Relaxed surfaces of Ag2CdGeS4 (I-4)

Miller indices refer to the conventional cell with roughly a = 5.8 Å, c = 10.9 Å. A slab's termination, or an adsorbate's site, needn't be the most stable one. Unless it was free, the lattice is the bulk crystal's, which may come from another functional.

A (101) slab (6 Ag, 3 Cd, 3 Ge and 12 S atoms), relaxed in r2SCAN with the first 10 atoms held:
24
Lattice="5.7993 0 0 -2.8996 6.2043 0 0 0 28.9605" pbc="T T F"
Ag 0 5.918 11.507
S -1.6 4.055 12.327
Cd 0 2.139 12.788
S 4.496 0.084 13.512
Ge 2.9 4.563 14.07
S 1.6 2.837 14.632
Ag 2.9 0.784 15.352
S -1.596 5.073 15.81
Ag 0 3.208 16.634
S 4.199 1.345 17.454
S 1.329 0.436 7.252
S 4.561 2.615 8.205
Cd -0.227 4.884 8.294
Ge 0.089 1.002 8.929
S 1.745 5.462 9.702
Ag 3.087 3.331 10.037
S 1.336 1.6 10.738
Cd 2.876 5.608 17.837
S 1.606 3.537 18.638
Ge 2.92 1.815 19.221
S -1.204 6.176 19.715
Ag -0.307 3.839 20.121
Ag -0.095 1.034 20.816
S 3.799 2.379 21.192

A (110) slab (12 Ag, 6 Cd, 6 Ge and 24 S atoms), relaxed in r2SCAN:
48
Lattice="8.2014 0 0 0 10.97 0 0 0 26.7021" pbc="T T F"
S 1.984 7.146 7.248
S 5.935 1.632 7.288
Ag 7.309 10.858 8.017
Cd 0.761 5.391 8.183
S 3.681 9.784 8.838
Ge 6.09 2.702 9.144
S 4.483 4.27 9.059
Ge 2.087 8.31 9.128
S 0.031 9.233 9.43
S 0.001 3.57 9.466
Ag 5.6 8.59 9.737
Ag 2.723 2.837 9.908
S 2.137 6.999 10.993
S 6.014 1.556 11.111
Ag 4.157 10.774 11.088
Ag 0.13 5.455 11.239
Cd 8.032 0.034 11.263
Cd 4.124 5.416 11.303
S 6.212 6.898 11.47
S 2.039 1.281 11.663
Ag 2.038 8.232 13.275
Ge 6.19 8.176 13.306
S 4.358 9.468 13.299
S 7.987 9.494 13.347
Ge 2.012 2.692 13.397
Ag 6.164 2.747 13.427
S 0.215 4.009 13.355
S 3.843 3.983 13.403
S 6.163 6.766 15.039
S 1.99 1.413 15.233
Cd 0.169 5.519 15.439
Cd 4.078 10.901 15.399
Ag 8.071 10.94 15.463
Ag 4.045 5.289 15.614
S 2.188 7.041 15.592
S 6.064 1.514 15.709
Ag 5.478 8.322 16.795
Ag 2.602 3.105 16.965
S 8.2 9.055 17.236
S 8.171 3.748 17.272
Ge 6.114 2.825 17.574
Ge 2.111 8.187 17.558
S 3.719 9.755 17.643
S 4.52 4.299 17.864
Cd 7.441 10.876 18.519
Ag 0.892 5.373 18.685
S 2.266 7.117 19.414
S 6.217 1.661 19.454

A (101) slab (12 Ag, 6 Cd, 6 Ge and 24 S atoms), relaxed in r2SCAN with the first 22 atoms held:
48
Lattice="6.8484 0 0 -1.9376 10.5076 0 0 0 29.7808" pbc="T T F"
S 3.334 3.404 11.503
S -1.059 8.658 11.503
Ag 0.969 2.748 12.327
Ag 3.424 8.002 12.327
S -0.042 4.986 13.147
S 2.414 10.24 13.147
Cd 4.393 4.348 13.609
Cd 0 9.602 13.609
S 0.628 1.145 14.332
S 3.083 6.399 14.332
Ge 5.362 0.695 14.89
Ge 0.969 5.949 14.89
S 4.348 2.603 15.452
S -0.045 7.857 15.452
Ag 1.938 2.295 16.172
Ag 4.393 7.549 16.172
S 0.879 4.552 16.63
S 3.334 9.806 16.63
Ag 5.362 3.896 17.454
Ag 0.969 9.149 17.454
S 1.896 0.88 18.274
S 4.351 6.134 18.274
S 4.977 9.255 7.886
S 2.286 4.135 7.971
Ag 3.008 1.918 8.296
S 5.396 5.384 8.999
Cd 3.03 8.429 9.017
Cd 0.151 3.51 9.168
S 1.226 10.261 9.173
Ge -0.941 9.985 9.722
Ge 3.406 4.837 9.8
S -0.045 1.385 10.39
S 2.263 6.643 10.456
Ag 4.315 1.124 11.041
Ag -0.265 6.296 11.029
Cd 6.365 0.192 18.813
Cd 2.005 5.408 18.875
S 0.59 7.466 19.336
S 5.043 2.258 19.368
Ge 2.935 1.866 20.057
Ge 5.361 6.949 20.117
S 4.228 8.879 20.575
S 1.964 3.731 20.707
Ag -0.511 3.839 20.788
Ag 1.707 9.033 20.828
Ag -0.869 10.067 21.626
S 3.127 0.681 21.926
S 5.322 5.78 21.878

A (112) slab (8 Ag, 4 Cd, 4 Ge and 16 S atoms), relaxed in r2SCAN with the first 12 atoms held:
32
Lattice="6.8484 0 0 0 8.2014 0 0 0 27.243" pbc="T T F"
Ag 1.938 0 11.243
Ag 5.362 2.05 11.243
Cd 1.938 4.101 11.243
Ge 5.362 6.151 11.243
S 5.272 6.148 13.474
S 1.896 0.21 13.769
S 5.021 2.053 13.81
S 1.892 3.891 13.773
Cd 6.331 0 14.528
Ge 2.906 2.05 14.528
Ag 6.331 4.101 14.528
Ag 2.906 6.151 14.528
S 0.194 3.733 6.907
S 0.221 0.105 7.133
S 3.235 2.027 7.122
Ge 1.153 2.009 7.919
Ag 0.46 5.907 8.012
Cd 4.854 0.463 8.131
Ag 4.904 3.637 8.124
S 0.917 2.049 10.172
S 4.335 4.336 10.443
S 4.331 7.977 10.484
S 0.624 6.16 10.558
S 2.827 2.066 16.765
S 6.242 4.396 17.061
S 2.372 6.191 17.068
S 6.288 8.054 17.061
Ag 0.326 2.142 17.286
Ag 3.888 8.052 17.309
Cd 3.833 4.282 17.376
Ge 0.339 6.22 18.14
S 0.233 6.227 20.18

A (121) slab (10 Ag, 5 Cd, 5 Ge and 20 S atoms), relaxed in r2SCAN with the first 14 atoms held:
40
Lattice="6.8484 0 0 0.5179 10.6722 0 0 0 26.6617" pbc="T T F"
Ag 3.424 0.788 11.259
S 4.866 5.224 11.406
Ag 2.455 4.608 11.89
S 3.601 9.091 12.248
Ge 1.487 8.428 12.521
S 2.414 2.357 13.054
Cd 6.848 1.576 13.152
S 1.397 6.367 13.375
Ag 5.88 5.396 13.783
S 7.321 9.832 13.93
Ag 4.911 9.216 14.414
S 5.539 3.027 14.772
Ge 3.424 2.364 15.045
S 4.869 6.965 15.578
S 5.195 0.037 6.911
S 4.869 3.93 7.995
Ge 4.179 9.856 8.041
S 3.968 7.703 8.217
Cd 2.856 2.787 8.733
S 2.1 0.427 8.971
Ag 6.83 10.563 9.119
Ag 1.889 6.846 9.297
S 1.172 4.459 9.627
Ge 5.864 3.857 9.929
S 0.419 8.468 10.534
Cd 4.873 7.584 10.645
S 5.795 1.783 10.818
Cd 2.472 6.17 15.7
S 3.344 0.316 15.906
Ag 1.352 10.444 16.328
S 2.235 3.711 16.379
S 1.007 7.798 16.963
Ag 6.591 3.059 17.213
Ge 5.873 6.986 17.623
Ag 4.031 4.249 17.836
Cd 5.549 10.654 17.768
S 0.254 0.97 18.403
Ag 2.761 8.289 18.438
S 6.059 5.094 18.706
S 5.026 8.504 19.035
